Relaxed structures from a DFT study of the CsCl-type NiAl(110) / L12 Al3Sc(111) junction

They can include metastable forms and reference structures, such as a clean host or a free molecule. Learned potentials proposed many of the starting structures, and made any amorphous part.

The stack (109 Al, 49 Ni and 20 Sc atoms), relaxed in r2SCAN under constraints:
178
Lattice="5.7534 0 0 0 20.135 0 0 0 33" pbc="T T F"
Al 1.438 0 6.5
Al 4.315 0 6.5
Ni 0 2.014 6.5
Ni 2.877 2.014 6.5
Al 1.438 4.027 6.5
Al 4.315 4.027 6.5
Ni 0 6.041 6.5
Ni 2.877 6.041 6.5
Al 1.438 8.054 6.5
Al 4.315 8.054 6.5
Ni 0 10.068 6.5
Ni 2.877 10.068 6.5
Al 1.438 12.081 6.5
Al 4.315 12.081 6.5
Ni 0 14.095 6.5
Ni 2.877 14.095 6.5
Al 1.438 16.108 6.5
Al 4.315 16.108 6.5
Ni 0 18.122 6.5
Ni 2.877 18.122 6.5
Ni 0 0 8.523
Ni 2.877 0 8.523
Al 1.438 2.014 8.523
Al 4.315 2.014 8.523
Ni 0 4.027 8.523
Ni 2.877 4.027 8.523
Al 1.438 6.041 8.523
Al 4.315 6.041 8.523
Ni 0 8.054 8.523
Ni 2.877 8.054 8.523
Al 1.438 10.068 8.523
Al 4.315 10.068 8.523
Ni 0 12.081 8.523
Ni 2.877 12.081 8.523
Al 1.438 14.095 8.523
Al 4.315 14.095 8.523
Ni 0 16.108 8.523
Ni 2.877 16.108 8.523
Al 1.438 18.122 8.523
Al 4.315 18.122 8.523
Al 1.431 0.005 10.543
Al 4.322 0.006 10.544
Ni 2.875 2.029 10.546
Ni 5.752 2.037 10.528
Al 1.428 4.031 10.519
Al 4.322 4.031 10.52
Ni 2.875 6.023 10.5
Ni 0 6.054 10.5
Al 1.449 8.068 10.521
Al 4.305 8.068 10.521
Al 1.44 12.08 10.546
Al 4.316 12.08 10.546
Ni 0.002 14.092 10.527
Ni 2.878 14.107 10.521
Al 1.437 16.121 10.547
Al 4.319 16.12 10.547
Ni 0.001 10.06 10.569
Ni 2.877 10.08 10.589
Ni 0 18.121 10.574
Ni 2.878 18.138 10.566
Ni 2.875 0.089 12.537
Al 4.374 2.056 12.55
Ni 2.871 4.028 12.51
Al 1.495 6.04 12.483
Al 4.256 6.042 12.48
Ni 0.001 8.019 12.488
Ni 2.877 8.121 12.548
Ni 0.002 12.113 12.549
Ni 2.88 16.108 12.541
Al 1.371 2.056 12.55
Ni 5.751 4.059 12.557
Al 1.403 10.054 12.644
Al 4.354 10.054 12.643
Ni 2.879 12.047 12.569
Al 1.441 14.1 12.56
Al 4.318 14.1 12.56
Ni 0.003 16.158 12.578
Al 1.474 18.158 12.647
Al 4.284 18.158 12.647
Ni 0.001 20.111 12.578
Ni 5.753 6.002 14.284
Ni 2.87 2.191 14.378
Al 1.452 0.143 14.542
Al 4.303 0.14 14.54
Al 1.448 7.892 14.498
Al 4.311 7.895 14.498
Al 1.414 12.039 14.547
Al 4.348 12.039 14.547
Al 1.472 16.108 14.54
Al 4.293 16.108 14.541
Al 1.472 4.174 14.643
Al 4.249 4.188 14.613
Ni 2.882 13.967 14.587
Ni 0.005 14.172 14.628
Ni 2.879 9.946 14.717
Ni 0.005 18.188 14.707
Ni 5.738 2.207 14.759
Ni 0.003 9.969 14.976
Ni 2.884 18.157 14.973
Al 2.887 6.57 16.618
Al 1.453 14.041 16.658
Al 4.315 14.041 16.657
Al 0.021 1.015 16.816
Sc 2.899 1.49 16.806
Sc 0.009 6.488 16.762
Al 1.489 9.09 16.826
Al 4.284 9.09 16.83
Al 1.46 18.913 16.845
Al 4.319 18.917 16.843
Al 5.628 3.57 16.921
Al 0.007 11.594 16.903
Al 2.886 16.499 16.887
Sc 2.885 11.573 16.969
Sc 0.008 16.485 16.983
Sc 2.909 4.748 18.978
Al 1.475 7.295 19.12
Al 4.316 7.299 19.125
Al 1.427 2.24 19.172
Al 4.34 2.227 19.185
Al 0.031 4.856 19.231
Sc 0.014 9.822 19.231
Al 2.891 9.819 19.22
Al 1.45 12.34 19.248
Al 4.329 12.341 19.245
Al 0.012 14.82 19.231
Sc 2.888 14.821 19.18
Al 2.89 19.883 19.209
Al 1.46 17.33 19.253
Al 4.318 17.331 19.255
Sc 0.015 19.803 19.253
Sc 0.015 3.093 21.546
Al 2.892 3.098 21.523
Al 1.478 5.599 21.534
Al 4.316 5.601 21.532
Al 0.017 8.095 21.549
Sc 2.895 8.119 21.52
Al 1.461 0.588 21.573
Al 4.325 0.584 21.577
Al 1.452 10.636 21.591
Al 4.331 10.636 21.59
Sc 0.015 13.151 21.562
Al 2.891 13.161 21.593
Al 1.455 15.666 21.587
Al 4.328 15.667 21.588
Al 0.015 18.178 21.599
Sc 2.891 18.2 21.567
Al 0.018 1.41 23.943
Sc 2.894 1.41 23.943
Al 1.456 3.927 23.943
Al 4.333 3.927 23.943
Sc 0.018 6.444 23.943
Al 2.894 6.444 23.943
Al 1.456 8.961 23.943
Al 4.333 8.961 23.943
Al 0.018 11.478 23.943
Sc 2.894 11.478 23.943
Al 1.456 13.995 23.943
Al 4.333 13.995 23.943
Sc 0.018 16.511 23.943
Al 2.894 16.511 23.943
Al 1.456 19.028 23.943
Al 4.333 19.028 23.943
Al 1.456 2.25 26.302
Al 4.333 2.25 26.302
Al 0.018 4.766 26.302
Sc 2.894 4.766 26.302
Al 1.456 7.283 26.302
Al 4.333 7.283 26.302
Sc 0.018 9.8 26.302
Al 2.894 9.8 26.302
Al 1.456 12.317 26.302
Al 4.333 12.317 26.302
Al 0.018 14.834 26.302
Sc 2.894 14.834 26.302
Al 1.456 17.351 26.302
Al 4.333 17.351 26.302
Sc 0.018 19.868 26.302
Al 2.894 19.868 26.302

The stack (108 Al, 48 Ni and 20 Sc atoms), relaxed in r2SCAN under constraints:
176
Lattice="5.7534 0 0 0 20.135 0 0 0 33" pbc="T T F"
Al 1.438 0 6.5
Al 4.315 0 6.5
Ni 0 2.014 6.5
Ni 2.877 2.014 6.5
Al 1.438 4.027 6.5
Al 4.315 4.027 6.5
Ni 0 6.041 6.5
Ni 2.877 6.041 6.5
Al 1.438 8.054 6.5
Al 4.315 8.054 6.5
Ni 0 10.068 6.5
Ni 2.877 10.068 6.5
Al 1.438 12.081 6.5
Al 4.315 12.081 6.5
Ni 0 14.095 6.5
Ni 2.877 14.095 6.5
Al 1.438 16.108 6.5
Al 4.315 16.108 6.5
Ni 0 18.122 6.5
Ni 2.877 18.122 6.5
Ni 0 0 8.523
Ni 2.877 0 8.523
Al 1.438 2.014 8.523
Al 4.315 2.014 8.523
Ni 0 4.027 8.523
Ni 2.877 4.027 8.523
Al 1.438 6.041 8.523
Al 4.315 6.041 8.523
Ni 0 8.054 8.523
Ni 2.877 8.054 8.523
Al 1.438 10.068 8.523
Al 4.315 10.068 8.523
Ni 0 12.081 8.523
Ni 2.877 12.081 8.523
Al 1.438 14.095 8.523
Al 4.315 14.095 8.523
Ni 0 16.108 8.523
Ni 2.877 16.108 8.523
Al 1.438 18.122 8.523
Al 4.315 18.122 8.523
Al 1.444 0.014 10.492
Al 4.251 0.008 10.476
Al 1.436 4.023 10.537
Al 4.357 4.028 10.547
Al 1.449 8.046 10.543
Al 4.338 8.044 10.541
Ni 0.011 10.069 10.53
Ni 2.889 10.064 10.53
Al 1.441 12.079 10.532
Al 4.327 12.079 10.531
Al 1.416 16.104 10.534
Al 4.316 16.106 10.539
Ni 2.85 18.119 10.538
Ni 5.732 18.131 10.517
Ni 2.902 2.039 10.579
Ni 5.721 2.004 10.573
Ni 0.019 6.04 10.563
Ni 2.896 6.042 10.566
Ni 0 14.089 10.576
Ni 2.877 14.076 10.552
Ni 5.664 20.108 12.314
Ni 2.842 0.035 12.489
Al 1.45 1.992 12.54
Ni 2.923 4.032 12.463
Ni 2.917 7.947 12.529
Ni 0.016 12.075 12.544
Ni 2.894 12.097 12.514
Ni 2.855 16.133 12.488
Ni 0.062 3.973 12.567
Al 1.439 5.982 12.63
Ni 0.024 8.082 12.558
Al 1.501 10.047 12.567
Al 4.295 10.048 12.574
Al 1.451 14.122 12.617
Al 4.309 14.119 12.614
Ni 5.743 16.119 12.587
Al 1.394 18.175 12.557
Al 4.248 18.174 12.571
Al 4.399 5.954 12.666
Al 4.331 1.998 12.833
Al 0.872 0.197 14.345
Al 1.79 3.713 14.492
Al 1.489 8.031 14.517
Al 4.359 8.015 14.525
Ni 0.034 10.111 14.542
Al 1.491 12.051 14.492
Al 4.321 12.055 14.496
Al 4.273 16.215 14.501
Al 1.464 16.276 14.521
Ni 2.909 5.939 14.617
Ni 5.637 18.192 14.552
Ni 2.772 18.61 14.61
Ni 0.026 14.113 14.677
Ni 2.853 1.293 14.759
Ni 0.119 5.866 14.84
Ni 2.889 14.137 14.831
Al 4.473 19.862 16.088
Al 4.316 4.851 16.474
Sc 0.133 2.294 16.579
Al 1.492 9.838 16.578
Al 4.358 9.838 16.581
Al 1.459 4.921 16.74
Al 1.727 19.913 16.686
Al 3.021 2.415 16.752
Al 0.052 7.336 16.817
Al 2.927 12.304 16.826
Al 1.442 14.78 16.755
Al 4.415 14.767 16.753
Al 0.09 17.266 16.764
Sc 2.977 17.322 16.834
Sc 2.93 7.355 16.912
Sc 0.052 12.275 16.913
Al 1.535 1.47 19.038
Al 4.429 1.464 19.027
Sc 0.1 19.073 19.03
Al 0.086 3.955 19.065
Sc 2.97 3.997 19.088
Al 4.411 6.471 19.131
Sc 0.067 9.014 19.113
Al 1.515 16.527 19.132
Al 4.408 16.527 19.125
Al 2.987 19.071 19.094
Al 1.506 6.492 19.166
Al 2.946 9.008 19.161
Al 1.502 11.495 19.18
Al 4.383 11.496 19.184
Al 0.068 14.015 19.164
Sc 2.944 14.011 19.154
Sc 2.967 0.607 21.432
Al 0.091 0.61 21.454
Al 1.52 3.11 21.458
Al 4.408 3.107 21.455
Sc 0.08 5.624 21.474
Al 2.96 5.63 21.493
Al 4.391 8.147 21.499
Al 1.511 8.151 21.505
Al 0.074 10.661 21.516
Sc 2.95 10.664 21.488
Al 1.513 13.184 21.511
Al 4.391 13.185 21.513
Sc 0.08 15.708 21.469
Al 2.957 15.709 21.499
Al 1.521 18.235 21.471
Al 4.413 18.235 21.476
Sc 0.081 2.277 23.86
Al 2.958 2.277 23.86
Al 1.519 4.794 23.86
Al 4.396 4.794 23.86
Al 0.081 7.311 23.86
Sc 2.958 7.311 23.86
Al 1.519 9.828 23.86
Al 4.396 9.828 23.86
Sc 0.081 12.345 23.86
Al 2.958 12.345 23.86
Al 1.519 14.861 23.86
Al 4.396 14.861 23.86
Al 0.081 17.378 23.86
Sc 2.958 17.378 23.86
Al 1.519 19.895 23.86
Al 4.396 19.895 23.86
Al 1.519 1.438 26.219
Al 4.396 1.438 26.219
Al 0.081 3.955 26.219
Sc 2.958 3.955 26.219
Al 1.519 6.471 26.219
Al 4.396 6.471 26.219
Sc 0.081 8.988 26.219
Al 2.958 8.988 26.219
Al 1.519 11.505 26.219
Al 4.396 11.505 26.219
Al 0.081 14.022 26.219
Sc 2.958 14.022 26.219
Al 1.519 16.539 26.219
Al 4.396 16.539 26.219
Sc 0.081 19.056 26.219
Al 2.958 19.056 26.219

One of the parted halves (50 Al and 50 Ni atoms), relaxed in r2SCAN with the first 40 atoms held:
100
Lattice="5.7534 0 0 0 20.135 0 0 0 33" pbc="T T F"
Al 1.438 0 6.5
Al 4.315 0 6.5
Ni 0 2.014 6.5
Ni 2.877 2.014 6.5
Al 1.438 4.027 6.5
Al 4.315 4.027 6.5
Ni 0 6.041 6.5
Ni 2.877 6.041 6.5
Al 1.438 8.054 6.5
Al 4.315 8.054 6.5
Ni 0 10.068 6.5
Ni 2.877 10.068 6.5
Al 1.438 12.081 6.5
Al 4.315 12.081 6.5
Ni 0 14.095 6.5
Ni 2.877 14.095 6.5
Al 1.438 16.108 6.5
Al 4.315 16.108 6.5
Ni 0 18.122 6.5
Ni 2.877 18.122 6.5
Ni 0 0 8.523
Ni 2.877 0 8.523
Al 1.438 2.014 8.523
Al 4.315 2.014 8.523
Ni 0 4.027 8.523
Ni 2.877 4.027 8.523
Al 1.438 6.041 8.523
Al 4.315 6.041 8.523
Ni 0 8.054 8.523
Ni 2.877 8.054 8.523
Al 1.438 10.068 8.523
Al 4.315 10.068 8.523
Ni 0 12.081 8.523
Ni 2.877 12.081 8.523
Al 1.438 14.095 8.523
Al 4.315 14.095 8.523
Ni 0 16.108 8.523
Ni 2.877 16.108 8.523
Al 1.438 18.122 8.523
Al 4.315 18.122 8.523
Al 1.438 0 10.538
Al 4.314 0 10.537
Ni 0 2.013 10.547
Ni 2.876 2.014 10.547
Al 1.438 4.027 10.537
Al 4.315 4.027 10.537
Ni 0 6.042 10.548
Ni 2.876 6.041 10.547
Al 1.438 8.054 10.538
Al 4.316 8.054 10.538
Ni 0.001 10.067 10.549
Ni 2.877 10.065 10.548
Al 1.438 12.081 10.536
Al 4.315 12.08 10.538
Ni 2.876 14.094 10.547
Ni 5.753 14.094 10.546
Al 1.439 16.108 10.537
Al 4.314 16.108 10.537
Ni 0 18.122 10.547
Ni 2.877 18.123 10.548
Ni 2.877 0.001 12.539
Ni 5.752 0 12.539
Ni 0.001 4.027 12.539
Ni 2.875 4.027 12.539
Ni 0 8.052 12.541
Ni 2.876 8.054 12.538
Ni 0.002 12.081 12.538
Ni 2.874 12.081 12.538
Ni 2.877 16.107 12.539
Ni 5.751 16.108 12.537
Al 1.437 2.013 12.572
Al 4.314 2.014 12.572
Al 1.439 6.041 12.573
Al 4.315 6.04 12.572
Al 1.438 10.066 12.574
Al 4.315 10.068 12.573
Al 1.438 14.095 12.573
Al 4.315 14.093 12.573
Al 1.437 18.121 12.572
Al 4.314 18.121 12.573
Ni 2.874 2.012 14.478
Ni 5.753 2.011 14.478
Ni 2.877 6.04 14.479
Ni 5.753 6.04 14.478
Ni 2.878 10.067 14.479
Ni 5.752 10.067 14.481
Ni 2.876 14.094 14.48
Ni 5.753 14.093 14.48
Ni 0 18.122 14.479
Ni 2.875 18.118 14.478
Al 1.438 -0.002 14.662
Al 4.312 -0.001 14.663
Al 1.437 4.027 14.663
Al 4.315 4.026 14.662
Al 1.438 8.053 14.664
Al 4.314 8.053 14.663
Al 1.439 12.08 14.664
Al 4.315 12.08 14.661
Al 1.437 16.107 14.663
Al 4.316 16.106 14.662

One of the parted halves (60 Al and 20 Sc atoms), relaxed in r2SCAN with the first 32 atoms held:
80
Lattice="5.7534 0 0 0 20.135 0 0 0 33" pbc="T T F"
Al 2.875 1.893 24.03
Sc 5.752 1.893 24.03
Al 1.437 4.41 24.03
Al 4.314 4.41 24.03
Sc 2.875 6.927 24.03
Al 5.752 6.927 24.03
Al 1.437 9.444 24.03
Al 4.314 9.444 24.03
Al 2.875 11.961 24.03
Sc 5.752 11.961 24.03
Al 1.437 14.478 24.03
Al 4.314 14.478 24.03
Sc 2.875 16.995 24.03
Al 5.752 16.995 24.03
Al 1.437 19.512 24.03
Al 4.314 19.512 24.03
Al 1.437 1.054 26.389
Al 4.314 1.054 26.389
Sc 2.875 3.571 26.389
Al 5.752 3.571 26.389
Al 1.437 6.088 26.389
Al 4.314 6.088 26.389
Al 2.875 8.605 26.389
Sc 5.752 8.605 26.389
Al 1.437 11.122 26.389
Al 4.314 11.122 26.389
Sc 2.875 13.638 26.389
Al 5.752 13.638 26.389
Al 1.437 16.155 26.389
Al 4.314 16.155 26.389
Al 2.875 18.672 26.389
Sc 5.752 18.672 26.389
Al 2.881 1.863 16.817
Al 1.415 4.436 16.813
Al 4.34 4.43 16.807
Al 0.004 6.898 16.817
Al 1.464 9.464 16.807
Al 4.293 9.469 16.813
Al 2.882 11.931 16.817
Al 1.417 14.503 16.812
Al 4.341 14.498 16.808
Al 0.005 16.965 16.817
Al 1.463 19.532 16.808
Al 4.293 19.537 16.813
Sc 0.003 1.901 16.97
Sc 2.879 6.935 16.969
Sc 0.003 11.969 16.969
Sc 2.88 17.003 16.97
Al 1.459 1.044 19.258
Al 4.293 1.045 19.256
Al 0 3.603 19.256
Sc 2.876 3.574 19.316
Al 1.416 6.079 19.256
Al 4.336 6.078 19.258
Al 2.877 8.637 19.256
Sc 5.753 8.608 19.316
Al 1.46 11.112 19.258
Al 4.294 11.112 19.256
Sc 2.876 13.642 19.316
Al 0 13.67 19.256
Al 1.417 16.146 19.256
Al 4.336 16.146 19.258
Al 2.877 18.704 19.256
Sc 5.753 18.676 19.316
Sc 2.876 0.217 21.646
Sc 5.753 5.251 21.646
Sc 2.876 10.285 21.646
Sc 5.753 15.319 21.646
Al -0.001 0.222 21.658
Al 1.433 2.732 21.658
Al 4.318 2.732 21.658
Al 2.876 5.256 21.658
Al 1.442 7.766 21.658
Al 4.31 7.765 21.658
Al -0.001 10.29 21.658
Al 1.433 12.799 21.658
Al 4.318 12.799 21.658
Al 2.876 15.323 21.658
Al 1.441 17.833 21.658
Al 4.31 17.833 21.658
